Relaxed structures from a DFT study of these cases:
- an As dangling bond (backed by one Al, one Ga and one In) with O in place of the As near the interface of Al2O3 on As-terminated In0.5Ga0.5As(001)
- an As dangling bond (backed by one Al, one Ga and one In) near the interface of Al2O3 on As-terminated In0.5Ga0.5As(001)

They can include metastable forms and reference structures, such as a clean host or a free molecule. Learned potentials proposed many of the starting structures, and made any amorphous part.

A periodic cell (Al58As55Ga24H3In24O82, charge -1, net moment 1 μB), relaxed in r2SCAN:
246
Lattice="11.849 0 0 0 11.7451 0 -0.5169 -0.4714 31.2563" pbc="T T T"
As 0.977 0.613 0.267
As 8.225 7.629 0.281
As 10.679 4.652 0.384
As 0.626 6.402 0.406
As 8.419 1.705 0.465
As 3.628 9.353 0.6
As 9.773 9.522 0.632
Ga 2.874 5.686 1.228
In 6.043 2.717 1.343
In 5.945 8.63 1.504
In 0.077 2.652 1.605
Ga 2.803 11.443 1.59
Ga 8.784 11.483 1.832
Ga 9.103 5.792 1.868
In -0.014 8.476 1.888
As 4.346 1.258 2.894
As 4.312 7.006 2.933
As 1.754 4.118 3.012
As 7.476 4.237 3.017
As 10.262 1.249 3.186
As 7.389 10.025 3.232
As 1.547 10.03 3.251
As 10.263 7.152 3.498
Ga 3.024 2.668 4.496
Ga 8.812 2.724 4.537
In 5.817 5.59 4.538
Ga 2.963 8.473 4.52
In 0.114 5.494 4.594
In 5.787 11.583 4.581
In -0.065 11.479 4.705
Ga 8.772 8.608 4.759
As 1.605 1.254 6.042
As 10.197 4.156 6.048
As 4.245 10.027 6.038
As 7.433 1.275 6.05
As 4.282 4.126 6.082
As 1.59 7.079 6.071
As 7.364 7.089 6.092
As 10.15 10.072 6.18
In -0.049 2.685 7.514
Ga 2.911 5.612 7.529
Ga 8.804 5.654 7.507
In -0.05 8.542 7.547
Ga 2.894 11.494 7.53
In 5.862 2.7 7.584
In 5.824 8.602 7.572
Ga 8.778 11.571 7.561
As 4.241 1.225 9.043
As 10.168 1.264 9.013
As 1.506 4.191 9.007
As 7.439 4.218 9.03
As 4.223 7.101 9.018
As 10.139 7.12 9.021
As 1.514 10.055 9.027
As 7.42 10.098 9.033
Ga 2.861 2.726 10.472
Ga 8.812 2.749 10.463
In -0.137 5.62 10.486
In 5.799 5.661 10.516
Ga 2.857 8.552 10.485
Ga 8.782 8.632 10.494
In -0.101 11.531 10.489
In 5.843 11.539 10.552
As 1.45 1.326 11.947
As 1.433 7.108 11.949
As 4.246 10.001 11.948
As 7.438 1.352 11.972
As 10.142 4.15 12.005
As 4.195 4.178 12.004
As 7.379 7.169 11.96
As 10.146 10.106 11.992
Ga 2.853 11.54 13.265
Ga 8.821 -0.072 13.437
Ga 2.733 5.612 13.435
Ga 8.72 5.655 13.365
In 5.853 2.783 13.517
In -0.129 8.59 13.456
In 5.816 8.592 13.546
In -0.115 2.732 13.568
As 4.178 1.212 14.767
As 10.016 7.097 14.839
As 1.462 10.211 14.766
As 4.054 7.08 14.878
As 7.463 10.234 14.856
As 7.355 4.386 15.022
As 10.152 1.308 15.124
As 1.423 4.206 15.11
Ga 2.888 8.826 16.213
In 5.668 -0.24 16.337
Ga 8.822 8.739 16.285
Ga 2.814 2.486 16.398
Ga 8.712 2.905 16.458
In 5.549 5.705 16.544
In 11.552 5.746 16.472
In -0.061 11.472 16.571
As 0.789 7.946 17.468
As 6.612 7.958 17.504
As 4.544 3.55 17.748
H 8.419 0.333 17.785
As 2.114 0.551 17.774
As 7.307 1.366 17.775
As 4.675 9.575 17.819
As 10.671 9.433 17.895
As 9.96 4.543 18.265
H 1.124 7.668 18.922
Al 2.977 3.995 19.428
O 9.602 -0.213 19.763
O 1.373 4.709 19.765
Al -0.198 3.792 19.885
O 6.85 5.939 19.856
Al 6.888 7.887 19.916
O -0.044 2.004 19.954
Al 8.606 5.756 20.012
Al 1.53 1.088 20.055
Al 7.408 1.787 20.211
O 6.909 9.665 20.197
O 4.512 0.386 20.354
O 8.742 7.538 20.42
Al 10.365 1.104 20.519
O 2.718 2.506 20.525
Al 8.313 10.714 20.527
O 9.074 2.377 20.552
O 3.781 5.214 20.556
O 6.04 2.822 20.744
Al 5.62 10.872 20.691
Al 4.43 2.001 20.796
Al 5.432 5.797 20.889
O 7.116 0.21 20.99
Al 2.092 5.894 21.043
O 5.412 7.568 21.092
O 1.087 -0.064 21.29
O 2.596 7.574 21.422
O 11.112 3.893 21.619
O 0.34 6.443 21.595
O 8.699 5.01 21.652
Al 9.798 8.301 21.693
O -0.353 8.944 21.859
O 9.085 9.934 21.913
Al 4.108 8.364 22.037
Al 9.273 3.361 22.053
O 4.704 10.084 22.059
O 10.457 0.823 22.304
O 6.176 5.176 22.421
Al 1.038 7.906 22.398
Al 0.591 10.461 22.388
O 4.326 2.74 22.51
Al 6.11 3.378 22.495
O 1.947 4.849 22.528
Al 0.131 5.055 22.641
O 7.733 2.614 22.703
Al 2.695 3.336 22.911
Al 7.85 5.944 22.969
O 9.225 7.222 23.013
O 1.875 9.455 23.053
Al 9.659 10.933 23.26
Al 11.373 1.934 23.354
O 1.207 2.525 23.36
Al 4.732 11.04 23.624
O 10.042 3.065 23.71
O 4.054 7.762 23.741
O 5.822 0.815 23.801
O 11.342 10.787 23.838
O 8.421 0.135 24.078
Al 7.384 1.578 24.108
O 1.195 7.333 24.091
O 3.477 0.592 24.168
O 7.019 7.148 24.206
O 11.374 5.237 24.322
O 6.052 3.195 24.351
O 6.079 10.089 24.41
Al 4.589 1.997 24.545
O 8.227 4.909 24.452
O 8.977 9.532 24.545
Al 8.715 7.81 24.623
Al 2.525 8.616 24.585
O 3.205 3.384 24.703
Al 5.342 7.218 24.811
Al 9.896 4.355 24.936
O 3.702 10.027 24.875
O -0.078 1.454 25.023
Al 7.649 10.548 25.014
Al 6.627 4.617 25.224
Al 1.447 2.451 25.261
Al 0.782 6.11 25.328
Al -0.201 -0.227 25.42
O 5.091 5.521 25.353
Al 2.955 -0.233 25.709
O 7.753 1.686 25.947
Al 3.562 4.686 25.939
O 2.444 5.982 25.958
O 9.452 7.052 25.965
Al 5.258 9.902 26.028
O 1.292 10.81 25.954
O 0.913 3.793 26.229
O 2.394 1.377 26.318
O 5.277 8.139 26.326
O 2.167 8.503 26.341
O 4.873 2.079 26.37
O 10.243 0.109 26.495
O 9.771 3.496 26.472
O 7.036 10.323 26.64
Al 9.424 1.716 26.652
O 6.738 4.096 26.876
O 0.216 6.783 26.862
O 4.37 11.202 26.881
Al 6.467 2.342 27.011
Al 10.522 7.612 27.204
O 11.069 9.313 27.249
Al 1.068 9.62 27.359
Al 2.077 7.039 27.508
Al 3.376 2.126 27.613
O 3.333 3.944 27.581
Al 1.092 3.775 27.981
Al 10.543 10.872 27.998
Al 5.159 7.674 28.064
O 3.763 6.627 28.3
Al 7.598 10.102 28.312
O 9.269 1.993 28.407
Al 9.625 3.762 28.36
O 6.526 6.623 28.447
O 8.268 8.539 28.44
O 0.38 11.187 28.377
Al 6.652 4.882 28.465
O 1.728 2.186 28.639
O 11.298 4.182 28.642
O 6.79 2.172 28.736
O 1.565 5.471 28.652
O 1.694 8.518 28.68
O 4.674 9.248 28.74
O 8.981 11.17 28.733
Al 4.68 11.308 28.656
O 8.386 4.958 28.812
O 10.251 6.83 28.788
O 4.345 1.415 28.935
O 6.473 11.297 29.042
Al 8.364 6.909 29.09
Al 3.493 5.074 29.223
O 2.902 11.082 29.153
Al 7.965 0.867 29.326
O 5.247 4.244 29.31
Al -0.168 5.825 29.284
Al 1.473 0.498 29.367
Al 3.027 9.322 29.563
Al 5.389 2.529 29.872
H 9.598 9.354 30.456
O 3.199 4.807 30.907

A periodic cell (Al58As55Ga24H3In24O82), relaxed in HSE06:
246
Lattice="11.849 0 0 0 11.7451 0 -0.5169 -0.4714 31.2563" pbc="T T T"
As 0.905 0.675 0.229
As 7.983 2.098 0.245
As 8.173 7.726 0.266
As 10.676 4.737 0.356
As 0.618 6.483 0.381
As 3.537 9.295 0.607
As 9.672 9.66 0.619
Ga 2.884 5.774 1.198
In 5.883 8.69 1.522
Ga 2.665 11.386 1.528
In 0.079 2.744 1.583
Ga 9.101 5.901 1.814
Ga 8.648 11.699 1.76
In 11.748 8.551 1.86
In 6.063 2.607 2.023
As 4.134 1.191 3.01
As 1.727 4.201 3.01
As 4.283 7.059 2.956
As 10.188 1.368 3.098
As 7.52 4.412 3.168
As 7.331 10.143 3.182
As 1.456 10.069 3.264
As 10.22 7.222 3.497
Ga 2.902 8.517 4.529
Ga 2.896 2.741 4.577
Ga 8.82 2.786 4.61
In 0.078 5.562 4.591
In 5.74 5.691 4.632
In 11.667 11.565 4.646
Ga 8.724 8.703 4.738
In 5.737 11.586 4.657
As 1.492 1.286 6.054
As 7.39 1.329 6.063
As 4.23 4.166 6.116
As 10.194 4.232 6.08
As 1.538 7.131 6.086
As 7.329 7.189 6.109
As 4.175 10.053 6.073
As 10.108 10.139 6.171
Ga 8.764 5.724 7.526
Ga 2.823 11.546 7.548
In -0.094 2.741 7.566
In 5.823 2.746 7.616
Ga 2.86 5.667 7.56
In -0.1 8.605 7.552
In 5.779 8.66 7.616
Ga 8.736 11.618 7.581
As 4.198 1.265 9.047
As 10.126 1.307 9.032
As 1.468 4.241 9.035
As 7.4 4.273 9.037
As 4.188 7.143 9.037
As 10.11 7.177 9.032
As 1.46 10.099 9.041
As 7.38 10.152 9.054
Ga 2.831 2.771 10.496
Ga 8.771 2.795 10.482
In 5.764 5.704 10.539
In 11.674 5.673 10.506
Ga 2.817 8.596 10.504
Ga 8.747 8.678 10.517
In -0.141 11.576 10.513
In 5.801 -0.157 10.57
As 1.418 1.363 11.959
As 7.399 1.391 11.984
As 4.176 4.215 12.02
As 10.116 4.19 12.012
As 1.399 7.149 11.964
As 7.345 7.207 11.973
As 4.22 10.036 11.956
As 10.119 10.142 12.009
Ga 2.829 -0.17 13.276
Ga 2.708 5.65 13.448
Ga 8.69 5.687 13.378
Ga 8.79 -0.037 13.452
In 5.828 2.819 13.538
In -0.156 8.627 13.476
In -0.141 2.771 13.576
In 5.787 8.628 13.56
As 4.162 1.241 14.775
As 9.996 7.125 14.847
As 1.444 10.238 14.776
As 4.037 7.116 14.891
As 7.428 10.264 14.867
As 7.334 4.413 15.035
As 10.139 1.337 15.125
As 1.399 4.24 15.112
Ga 2.869 8.858 16.235
Ga 8.799 8.768 16.286
In 5.644 -0.206 16.353
Ga 2.795 2.522 16.399
Ga 8.706 2.93 16.469
In 5.523 5.726 16.546
In 11.537 5.777 16.473
In -0.07 -0.239 16.568
As 0.758 7.979 17.46
As 6.588 7.975 17.5
As 4.557 3.554 17.737
H 8.422 0.343 17.768
As 2.121 0.562 17.759
As 7.308 1.375 17.774
As 4.678 9.596 17.829
As 10.657 9.469 17.878
As 9.983 4.529 18.256
H 1.086 7.697 18.912
Al 2.998 3.969 19.439
O 9.6 -0.218 19.759
O 1.395 4.684 19.774
O 6.863 5.927 19.847
Al -0.176 3.768 19.887
Al 6.897 7.869 19.909
O -0.027 1.983 19.958
Al 8.618 5.739 19.994
Al 1.547 1.065 20.053
Al 7.425 1.767 20.213
O 6.923 9.643 20.199
O 4.513 0.356 20.358
O 8.76 7.516 20.401
Al 10.38 1.084 20.516
O 9.095 2.359 20.545
O 2.74 2.485 20.548
Al 8.321 10.697 20.518
O 3.802 5.186 20.567
O 6.044 2.793 20.747
Al 5.626 10.843 20.676
Al 4.446 1.964 20.809
Al 5.45 5.777 20.884
O 7.12 0.187 20.975
Al 2.115 5.859 21.055
O 5.427 7.543 21.095
O 1.099 -0.099 21.272
O 2.613 7.54 21.426
O 11.136 3.871 21.621
O 8.72 4.984 21.626
O 0.368 6.406 21.612
Al 9.809 8.274 21.675
O -0.337 8.905 21.856
O 9.111 9.907 21.889
Al 9.304 3.344 22.04
Al 4.12 8.34 22.034
O 4.717 10.057 22.054
O 10.48 0.795 22.3
O 6.203 5.148 22.414
Al 1.058 7.874 22.398
Al 0.613 10.425 22.367
O 4.347 2.696 22.53
Al 6.131 3.352 22.49
O 1.972 4.811 22.535
O 7.755 2.591 22.676
Al 0.165 5.016 22.653
Al 2.708 3.293 22.902
Al 7.877 5.908 22.942
O 9.216 7.197 22.991
O 1.895 9.425 23.042
Al 9.696 10.89 23.234
Al 11.397 1.902 23.351
O 1.229 2.482 23.364
Al 4.75 11.007 23.616
O 10.069 3.039 23.701
O 4.067 7.747 23.741
O 5.852 0.786 23.787
O 11.37 10.754 23.823
O 8.435 0.064 24.031
Al 7.435 1.521 24.044
O 1.208 7.321 24.098
O 3.506 0.552 24.169
O 7.03 7.073 24.242
O 6.074 3.184 24.348
O 11.416 5.2 24.34
O 8.264 4.88 24.42
O 6.089 10.044 24.398
Al 4.607 1.969 24.505
O 8.996 9.474 24.527
Al 8.736 7.755 24.616
Al 2.541 8.596 24.578
O 3.213 3.34 24.701
Al 5.342 7.197 24.815
Al 9.92 4.33 24.925
O 3.724 9.996 24.878
O -0.054 1.418 25.021
Al 7.669 10.491 24.974
Al 6.634 4.657 25.161
Al 1.489 2.399 25.269
O 5.068 5.501 25.326
Al 0.79 6.121 25.34
Al -0.166 -0.267 25.402
Al 2.989 -0.269 25.714
O 7.852 1.694 25.838
Al 3.566 4.639 25.94
O 9.507 7.009 25.941
O 1.32 10.764 25.946
O 2.438 5.925 25.978
Al 5.284 9.867 26.017
O 2.432 1.326 26.342
O 4.893 2.027 26.326
O 0.964 3.705 26.272
O 5.297 8.109 26.34
O 2.185 8.449 26.333
O 10.284 0.074 26.486
O 9.811 3.481 26.469
Al 9.49 1.698 26.616
O 7.072 10.291 26.609
Al 6.518 2.361 26.8
O 6.745 4.122 26.815
O 0.232 6.742 26.907
O 4.394 11.144 26.895
Al 10.523 7.585 27.212
O 11.094 9.277 27.254
Al 1.092 9.565 27.343
Al 2.108 6.987 27.516
Al 3.448 2.081 27.62
O 3.435 3.903 27.598
Al 1.115 3.708 28.007
Al 10.59 10.848 27.985
Al 5.171 7.629 28.075
Al 9.656 3.723 28.341
O 3.793 6.564 28.315
Al 7.642 10.038 28.268
O 9.345 1.941 28.387
Al 6.676 4.832 28.441
O 8.31 8.476 28.382
O 0.426 11.14 28.375
O 6.874 2.05 28.461
O 6.534 6.573 28.473
O 1.805 2.147 28.665
O 11.324 4.133 28.662
O 1.604 5.395 28.668
O 1.728 8.476 28.668
O 9.016 11.12 28.721
Al 4.721 11.238 28.66
O 8.403 4.907 28.796
O 10.253 6.781 28.784
O 4.689 9.194 28.775
O 4.425 1.353 28.959
O 6.52 11.207 29.028
Al 8.378 6.863 29.079
Al 7.975 0.81 29.201
Al 3.532 4.999 29.229
Al -0.143 5.795 29.243
O 2.946 11.05 29.189
Al 1.513 0.461 29.358
O 5.366 4.098 29.37
Al 3.038 9.285 29.567
Al 5.658 2.36 29.733
H 9.554 9.408 30.444
O 3.258 4.813 30.928

A periodic cell (Al58As55Ga24H3In24O82, charge -2), relaxed in HSE06:
246
Lattice="11.849 0 0 0 11.7451 0 -0.5169 -0.4714 31.2563" pbc="T T T"
As 1.009 0.582 0.292
As 8.261 7.629 0.311
As 8.621 1.738 0.444
As 10.694 4.61 0.389
As 0.618 6.385 0.424
As 3.662 9.343 0.603
As 9.808 9.518 0.647
In 6.203 2.626 1.227
Ga 2.88 5.675 1.222
In 5.99 8.651 1.517
In 0.035 2.592 1.621
Ga 2.869 11.452 1.604
Ga 8.902 11.56 1.826
Ga 9.128 5.753 1.882
In 0.013 8.473 1.89
As 4.444 1.254 2.871
As 4.357 6.994 2.919
As 1.762 4.084 2.987
As 7.517 4.171 3.007
As 7.471 10.048 3.21
As 10.358 1.205 3.304
As 1.592 10.015 3.252
As 10.306 7.129 3.497
Ga 3.084 2.65 4.453
In 5.872 5.557 4.501
Ga 3.009 8.454 4.509
Ga 8.868 2.711 4.557
In 0.158 5.473 4.583
In 5.836 11.559 4.561
Ga 8.812 8.6 4.744
In 0.018 11.447 4.767
As 4.3 10.008 6.038
As 1.687 1.242 6.062
As 7.47 1.25 6.058
As 4.329 4.113 6.065
As 10.251 4.152 6.067
As 1.627 7.059 6.07
As 7.403 7.066 6.079
As 10.201 10.033 6.201
In 0.003 2.663 7.503
Ga 2.953 5.591 7.518
Ga 8.849 5.646 7.507
Ga 2.961 11.481 7.539
In 5.898 2.681 7.569
In -0.009 8.509 7.555
In 5.869 8.575 7.558
Ga 8.82 11.547 7.559
As 10.213 1.25 9.012
As 1.543 4.173 9.011
As 7.468 4.204 9.027
As 4.264 7.086 9.017
As 10.181 7.102 9.042
As 1.552 10.038 9.028
As 7.453 10.074 9.036
As 4.295 1.217 9.061
Ga 2.897 2.713 10.477
Ga 8.845 2.734 10.457
In -0.099 5.596 10.487
In 5.832 5.643 10.51
Ga 2.892 8.537 10.483
Ga 8.816 8.618 10.499
In -0.064 11.514 10.482
In 5.887 11.52 10.551
As 1.472 1.314 11.953
As 7.467 1.338 11.979
As 10.173 4.137 12.011
As 4.229 4.173 12.013
As 1.46 7.093 11.954
As 7.4 7.156 11.965
As 4.281 9.992 11.952
As 10.18 10.1 11.999
Ga 2.881 11.531 13.266
Ga 8.85 -0.082 13.443
Ga 2.758 5.602 13.442
Ga 8.741 5.641 13.365
In -0.102 8.576 13.45
In 5.877 2.769 13.514
In 5.84 8.579 13.543
In -0.094 2.719 13.568
As 4.199 1.21 14.776
As 10.038 7.091 14.838
As 1.48 10.2 14.764
As 4.078 7.079 14.886
As 7.475 10.225 14.861
As 7.365 4.378 15.027
As 10.172 1.307 15.135
As 1.432 4.199 15.118
Ga 2.903 8.824 16.217
In 5.686 -0.243 16.334
Ga 8.841 8.733 16.282
Ga 2.82 2.48 16.405
Ga 8.725 2.907 16.469
In 5.561 5.698 16.545
In 11.562 5.743 16.474
In -0.04 11.467 16.556
As 0.79 7.949 17.46
As 6.614 7.959 17.502
H 8.428 0.338 17.799
As 2.126 0.531 17.775
As 7.311 1.366 17.779
As 4.551 3.55 17.759
As 4.696 9.575 17.814
As 10.69 9.437 17.881
As 9.958 4.552 18.268
H 1.123 7.67 18.912
Al 2.967 3.995 19.431
O 9.586 -0.207 19.771
O 1.364 4.708 19.767
O -0.062 2.004 19.949
Al -0.207 3.791 19.892
O 6.838 5.952 19.864
Al 6.873 7.894 19.919
Al 1.508 1.078 20.049
Al 8.593 5.766 20.022
Al 7.394 1.787 20.217
O 6.897 9.669 20.208
O 4.502 0.385 20.359
O 8.73 7.547 20.423
Al 10.349 1.109 20.528
O 2.704 2.497 20.506
Al 8.298 10.723 20.533
O 9.057 2.382 20.557
O 3.767 5.223 20.552
O 6.024 2.816 20.747
Al 5.607 10.874 20.701
Al 4.413 2 20.791
Al 5.417 5.805 20.89
O 7.1 0.211 20.99
Al 2.08 5.896 21.045
O 5.392 7.574 21.093
O 1.046 -0.072 21.28
O 2.58 7.579 21.419
O 11.1 3.896 21.619
O 0.333 6.44 21.592
O 8.685 5.016 21.657
Al 9.767 8.309 21.704
O 11.466 8.936 21.864
O 9.07 9.946 21.918
Al 4.088 8.369 22.04
Al 9.254 3.365 22.057
O 4.684 10.088 22.064
O 10.439 0.836 22.308
O 6.16 5.175 22.414
Al 1.021 7.908 22.393
Al 0.549 10.462 22.389
O 4.302 2.751 22.497
Al 6.088 3.377 22.494
O 1.937 4.854 22.525
Al 0.123 5.054 22.643
O 7.712 2.617 22.707
Al 2.682 3.345 22.918
Al 7.828 5.941 22.976
O 9.181 7.235 23.016
O 1.841 9.46 23.046
Al 11.357 1.946 23.348
Al 9.621 10.927 23.284
O 1.187 2.547 23.351
Al 4.703 11.047 23.633
O 10.026 3.075 23.705
O 4.029 7.771 23.739
O 5.795 0.825 23.804
O 11.307 10.79 23.844
O 8.386 0.144 24.088
Al 7.352 1.591 24.12
O 1.175 7.336 24.078
O 3.458 0.598 24.167
O 6.985 7.14 24.211
O 6.028 3.202 24.344
O 11.35 5.246 24.316
O 6.041 10.1 24.418
O 8.207 4.912 24.454
O 8.925 9.543 24.535
Al 4.566 2.002 24.559
Al 8.673 7.819 24.628
Al 2.492 8.624 24.584
O 3.185 3.394 24.696
Al 5.307 7.217 24.814
Al 9.878 4.353 24.938
O 3.666 10.033 24.871
O -0.081 1.455 25
Al 7.607 10.562 25.022
Al 6.6 4.622 25.223
Al 1.424 2.463 25.253
O 5.058 5.519 25.346
Al 0.754 6.127 25.324
Al -0.226 -0.212 25.425
Al 2.927 -0.224 25.707
Al 3.522 4.695 25.939
O 2.414 5.997 25.948
O 7.709 1.697 25.954
O 9.421 7.089 25.968
Al 5.224 9.903 26.038
O 1.264 10.827 25.959
O 0.887 3.806 26.212
O 2.373 1.391 26.302
O 5.245 8.139 26.319
O 2.123 8.518 26.332
O 4.843 2.11 26.369
O 10.224 0.143 26.493
O 9.743 3.499 26.469
O 6.999 10.312 26.64
Al 9.372 1.732 26.674
O 0.184 6.81 26.841
O 6.719 4.114 26.872
O 4.342 11.218 26.866
Al 6.431 2.363 27.031
Al 10.494 7.63 27.21
O 11.037 9.335 27.251
Al 1.034 9.639 27.367
Al 2.037 7.058 27.504
Al 3.331 2.14 27.61
O 3.268 3.954 27.569
Al 1.07 3.795 27.967
Al 10.507 10.896 28
Al 5.128 7.68 28.062
O 3.725 6.642 28.281
Al 7.565 10.114 28.316
O 9.217 2.018 28.41
Al 9.595 3.771 28.383
O 0.345 11.202 28.379
Al 6.626 4.9 28.464
O 6.497 6.642 28.456
O 8.24 8.555 28.456
Al 4.645 -0.41 28.644
O 1.686 2.192 28.622
O 11.273 4.194 28.629
O 1.525 5.496 28.636
O 6.733 2.194 28.749
O 1.673 8.537 28.673
O 4.644 9.257 28.715
O 8.936 11.193 28.704
O 8.357 4.977 28.814
O 10.232 6.84 28.788
O 4.301 1.43 28.914
O 6.428 11.302 29.03
Al 8.342 6.928 29.111
O 2.876 11.088 29.138
Al 3.462 5.097 29.209
O 5.194 4.277 29.258
Al -0.199 5.824 29.307
Al 1.448 0.506 29.374
Al 7.895 0.877 29.364
Al 3.011 9.332 29.561
Al 5.311 2.572 29.885
H 9.661 9.309 30.469
O 3.166 4.824 30.879

A periodic cell (Al58As55Ga24H3In24O82, charge +1, net moment 1 μB), relaxed in HSE06:
246
Lattice="11.849 0 0 0 11.7451 0 -0.5169 -0.4714 31.2563" pbc="T T T"
As 0.919 0.696 0.242
As 7.982 2.084 0.231
As 0.615 6.502 0.225
As 10.685 4.753 0.293
As 8.211 7.715 0.258
As 9.684 9.67 0.595
As 4.118 9.954 0.614
Ga 2.801 5.675 1.134
In 0.058 2.784 1.558
In 6.068 8.591 1.677
Ga 2.659 11.61 1.676
Ga 8.663 11.714 1.736
Ga 9.149 5.908 1.8
In 11.766 8.527 1.785
In 6.082 2.676 1.981
As 4.193 7.105 2.855
As 1.709 4.226 3
As 4.189 1.3 3.088
As 10.189 1.401 3.074
As 7.537 4.464 3.143
As 1.477 10.059 3.199
As 7.41 10.188 3.242
As 10.257 7.255 3.474
Ga 2.916 8.57 4.538
Ga 2.917 2.829 4.609
Ga 8.831 2.825 4.601
In 0.087 5.607 4.599
In 5.751 5.784 4.567
In 11.699 11.601 4.598
In 5.771 11.617 4.689
Ga 8.795 8.742 4.767
As 1.51 1.323 6.029
As 7.417 1.376 6.067
As 4.263 4.265 6.097
As 10.207 4.262 6.073
As 1.56 7.172 6.081
As 7.349 7.234 6.086
As 4.192 10.086 6.074
As 10.172 10.189 6.174
Ga 8.773 5.752 7.521
Ga 2.836 11.59 7.548
Ga 8.769 -0.088 7.583
In -0.079 2.767 7.562
In 5.839 2.805 7.604
Ga 2.88 5.722 7.573
In -0.068 8.644 7.572
In 5.803 8.691 7.621
As 4.216 1.313 9.029
As 10.147 1.343 9.039
As 1.483 4.276 9.023
As 7.416 4.311 9.039
As 4.21 7.185 9.047
As 10.123 7.208 9.02
As 1.487 10.141 9.05
As 7.405 10.189 9.045
In -0.126 -0.139 10.525
Ga 2.842 2.805 10.495
Ga 8.784 2.828 10.491
In -0.164 5.704 10.508
Ga 2.837 8.635 10.519
Ga 8.764 8.708 10.52
In 5.816 -0.12 10.563
In 5.778 5.735 10.551
As 1.435 1.395 11.96
As 7.411 1.419 11.988
As 4.186 4.242 12.022
As 10.129 4.223 12.017
As 1.41 7.182 11.966
As 7.362 7.238 11.976
As 4.243 10.072 11.961
As 10.134 10.167 12.015
Ga 2.84 -0.142 13.283
Ga 8.699 5.717 13.391
Ga 8.8 -0.016 13.46
In 5.832 2.839 13.546
Ga 2.717 5.677 13.454
In -0.144 8.653 13.494
In -0.131 2.795 13.581
In 5.8 8.649 13.571
As 4.165 1.263 14.788
As 1.463 10.264 14.79
As 4.051 7.13 14.902
As 10.008 7.148 14.863
As 7.439 10.282 14.876
As 7.338 4.431 15.042
As 10.153 1.355 15.127
As 1.407 4.265 15.118
Ga 2.876 8.867 16.25
Ga 8.811 8.791 16.303
In 5.648 -0.193 16.358
Ga 2.791 2.543 16.408
Ga 8.715 2.945 16.468
In 11.541 5.789 16.492
In -0.058 -0.22 16.586
In 5.529 5.732 16.57
As 0.77 7.99 17.475
As 6.595 7.985 17.511
H 8.428 0.35 17.752
As 2.131 0.595 17.792
As 7.316 1.383 17.76
As 4.544 3.546 17.772
As 4.69 9.61 17.842
As 10.672 9.486 17.898
As 9.979 4.521 18.256
H 1.109 7.714 18.925
Al 2.973 3.962 19.466
O 9.556 -0.245 19.76
O 1.367 4.663 19.79
Al -0.199 3.736 19.896
O 6.838 5.915 19.855
Al 6.874 7.849 19.923
O -0.043 1.946 19.983
Al 8.597 5.722 19.992
Al 1.534 1.038 20.099
Al 7.414 1.749 20.198
O 6.888 9.615 20.225
O 4.458 0.342 20.35
O 8.742 7.497 20.401
Al 10.353 1.048 20.516
O 9.084 2.334 20.537
Al 8.279 10.677 20.534
O 3.773 5.171 20.593
O 2.711 2.502 20.681
O 6.04 2.787 20.731
Al 5.571 10.817 20.652
Al 4.452 1.951 20.799
Al 5.426 5.757 20.896
O 7.069 0.172 20.952
Al 2.079 5.842 21.083
O 5.396 7.52 21.11
O 1.1 -0.144 21.3
O 2.571 7.517 21.469
O 11.11 3.844 21.626
O 8.698 4.956 21.619
O 0.335 6.377 21.653
Al 9.788 8.254 21.676
O -0.362 8.874 21.897
O 9.089 9.886 21.894
Al 9.286 3.317 22.031
O 4.667 10.034 22.046
Al 4.087 8.31 22.051
O 10.459 0.751 22.297
O 6.189 5.123 22.421
Al 0.599 10.386 22.395
O 4.373 2.644 22.537
Al 6.129 3.327 22.483
O 1.945 4.763 22.538
Al 1.016 7.826 22.471
O 7.74 2.552 22.663
Al 0.144 4.973 22.672
Al 2.678 3.203 22.755
Al 7.863 5.882 22.935
O 9.193 7.171 22.984
O 1.848 9.373 23.109
Al 9.685 10.867 23.237
Al 11.375 1.859 23.346
O 1.209 2.426 23.324
Al 4.724 10.97 23.611
O 10.043 2.991 23.693
O 5.837 0.737 23.805
O 4.04 7.717 23.762
O 11.358 10.75 23.844
O 8.413 0.035 24.023
Al 7.414 1.493 24.04
O 3.482 0.512 24.156
O 1.174 7.251 24.179
O 6.078 3.144 24.348
O 7.018 7.04 24.25
O 8.253 4.851 24.409
O 11.39 5.148 24.358
O 6.058 9.987 24.384
Al 4.584 1.942 24.471
O 8.974 9.452 24.532
Al 8.718 7.734 24.604
Al 2.513 8.541 24.623
O 3.19 3.304 24.653
Al 5.329 7.169 24.815
Al 9.893 4.282 24.91
O 3.694 9.959 24.899
O -0.061 1.427 25.035
Al 7.634 10.464 24.951
Al 6.622 4.633 25.142
Al 1.503 2.41 25.214
O 5.055 5.469 25.309
Al -0.162 -0.262 25.412
Al 0.788 5.985 25.412
Al 2.966 -0.288 25.708
O 7.848 1.663 25.835
Al 3.554 4.598 25.897
O 9.512 6.994 25.92
O 2.469 5.928 26.011
Al 5.255 9.842 26.009
O 1.303 10.749 25.99
O 0.996 3.764 26.214
O 2.41 1.322 26.314
O 4.878 1.994 26.305
O 5.283 8.081 26.346
O 2.155 8.426 26.394
O 10.286 0.056 26.493
O 9.803 3.451 26.461
Al 9.481 1.674 26.609
O 7.037 10.289 26.593
Al 6.504 2.338 26.77
O 6.736 4.097 26.797
O 4.372 11.125 26.896
O 0.211 6.641 27.027
Al 10.495 7.579 27.195
O 11.095 9.248 27.275
Al 1.082 9.553 27.391
Al 2.163 6.96 27.544
Al 3.45 2.052 27.581
O 3.437 3.868 27.568
Al 1.14 3.69 27.971
Al 10.57 10.826 27.983
Al 5.192 7.604 28.074
Al 7.609 10.038 28.249
Al 9.66 3.706 28.33
O 9.34 1.924 28.386
O 6.856 2.037 28.442
Al 6.676 4.79 28.424
O 3.815 6.551 28.36
O 8.249 8.47 28.374
O 0.398 11.107 28.419
O 6.539 6.534 28.466
O 1.788 2.123 28.633
O 11.337 4.14 28.588
Al 4.71 11.237 28.649
O 1.659 5.349 28.653
O 1.731 8.438 28.741
O 8.993 11.106 28.709
O 8.397 4.875 28.787
O 10.192 6.784 28.756
O 4.688 9.163 28.78
O 4.401 1.334 28.95
Al -0.12 5.844 29.022
Al 8.349 6.845 29.04
O 6.501 11.206 29.022
Al 7.967 0.806 29.178
Al 3.542 4.951 29.216
O 2.922 11.024 29.168
Al 1.501 0.455 29.348
O 5.356 4.074 29.358
Al 3.053 9.271 29.556
Al 5.641 2.338 29.712
H 9.519 9.417 30.408
O 3.262 4.742 30.918
